Computed properties of MgAsSe2Br (C2/m)

This crystal was built from MgSbSe2Br (C2/m; itself a constructed crystal) by replacing Sb by As.

r2SCAN: meta-GGA DFT (VASP), gave the structure
HSE06: hybrid DFT (VASP), at the r2SCAN geometry

Computing times, on virtual CPUs of a shared Intel Xeon server
Method | k-points | One run
r2SCAN (VASP) | 6×6×3 | 4 min on 2 CPUs
r2SCAN+D4 (VASP) | 6×6×3 | 7.4 min on 1 CPU
mTASK (VASP) | 6×6×3 | 5.9 min on 1 CPU
M06-SX (VASP) | 4×4×2 | 8.6 min on 8 CPUs
HSE06 (VASP) | 4×4×2 | 7 min on 8 CPUs
One run is the wall time to compute the 10-atom cell from scratch, at fixed geometry with those k-points, plus any analysis of its bands, orbitals and charges, which differs between methods.

The formation energy's elemental references include the Br2 molecule. For the thermal conductivity, force constants were fitted to randomly displaced supercells, with k-meshes of their own, for the phonons' Boltzmann equation with three-phonon, four-phonon and isotope scattering. The crystal is perfect, ordered and at its 0 K volume, and conduction and scattering by electrons are left out. With r2SCAN or PBEsol, half of about 90 measured crystals came within a fifth and nine in ten within a factor of 2, not counting the softest and most anharmonic, for which no value is given. Heat that tunnels between modes is added, by Wigner's formula. Where no program gave Born charges under r2SCAN, PBEsol's were used, which in eleven tests changed a value by up to 4%. A learned potential lacks long-range dipole forces, and is typically 10 to 25% from DFT.

The crystal is monoclinic (C2/m). Its primitive cell in fractional coordinates:
a, b, c = 6.869, 6.869, 10.121 Å; α, β, γ = 89.98°, 89.98°, 32.13°
Mg 0 0 0
Mg 0 0 0.5
Se 0.0827 0.0827 0.7587
Se 0.9173 0.9173 0.2413
Se 0.36 0.36 0.9456
Se 0.64 0.64 0.0544
Br 0.3786 0.3786 0.5826
Br 0.6214 0.6214 0.4174
As 0.3002 0.3002 0.1702
As 0.6998 0.6998 0.8298

At 0 K, r2SCAN finds no imaginary vibration at the zone centre.

Method | Band gap (eV) | Formation energy (eV/atom) | Volume per atom (Å³) | Mean lattice thermal conductivity at 300 K (W/(m K))
r2SCAN | 1.41 | −0.881 | 25.40 | 1.61
HSE06 | 1.85 | n/a | n/a | n/a

In r2SCAN the valence edge is mainly Se p.